Relaxed surfaces of Ho2RuPt (Immm)

Miller indices refer to the conventional cell with roughly a = 4.8 Å, b = 14.5 Å, c = 6.7 Å. A slab's termination, or an adsorbate's site, needn't be the most stable one. Unless it was free, the lattice is the bulk crystal's, which may come from another functional.

A (010) slab with N added as an adsorbate (Ho12NPt6Ru6), relaxed in RPBE with the first 16 atoms held:
25
Lattice="4.9116 6.8329 0 -4.9116 6.8329 0 0 0 20.406" pbc="T T F"
Ho -2.456 5.077 6.485
Ho 2.456 5.077 6.485
Ho -2.456 8.589 6.485
Ho 2.456 8.589 6.485
Pt 0 0 6.583
Pt 0 6.833 6.583
Ru 0 3.416 6.698
Ru 0 10.249 6.698
Ho 0 1.739 8.953
Ru -2.456 3.416 8.953
Ru 2.456 3.416 8.953
Ho 0 5.094 8.953
Pt -2.456 6.833 8.953
Pt 2.456 6.833 8.953
Ho 0 8.572 8.953
Ho 0 11.927 8.953
Ru 0.13 10.249 11.181
Ru -0.089 3.416 11.324
Pt 0.049 6.791 11.299
Pt -4.863 6.876 11.299
Ho -2.494 5.088 11.438
Ho 2.418 8.579 11.438
Ho 2.593 5.087 11.563
Ho -2.319 8.579 11.563
N 1.402 3.417 12.401

A (010) slab with N added as an adsorbate (Ho12NPt6Ru6), relaxed in RPBE with the first 16 atoms held:
25
Lattice="4.9116 6.8329 0 -4.9116 6.8329 0 0 0 20.406" pbc="T T F"
Ho -2.456 5.077 6.485
Ho 2.456 5.077 6.485
Ho -2.456 8.589 6.485
Ho 2.456 8.589 6.485
Pt 0 0 6.583
Pt 0 6.833 6.583
Ru 0 3.416 6.698
Ru 0 10.249 6.698
Ho 0 1.739 8.953
Ru -2.456 3.416 8.953
Ru 2.456 3.416 8.953
Ho 0 5.094 8.953
Pt -2.456 6.833 8.953
Pt 2.456 6.833 8.953
Ho 0 8.572 8.953
Ho 0 11.927 8.953
Ru 0 10.296 11.234
Ru 0 3.461 11.251
Pt 0 6.795 11.319
Ho -2.449 8.532 11.434
Ho 2.449 8.532 11.434
Ho -2.412 5.025 11.461
Ho 2.412 5.025 11.461
Pt 0 13.267 11.483
N 0 1.623 11.735
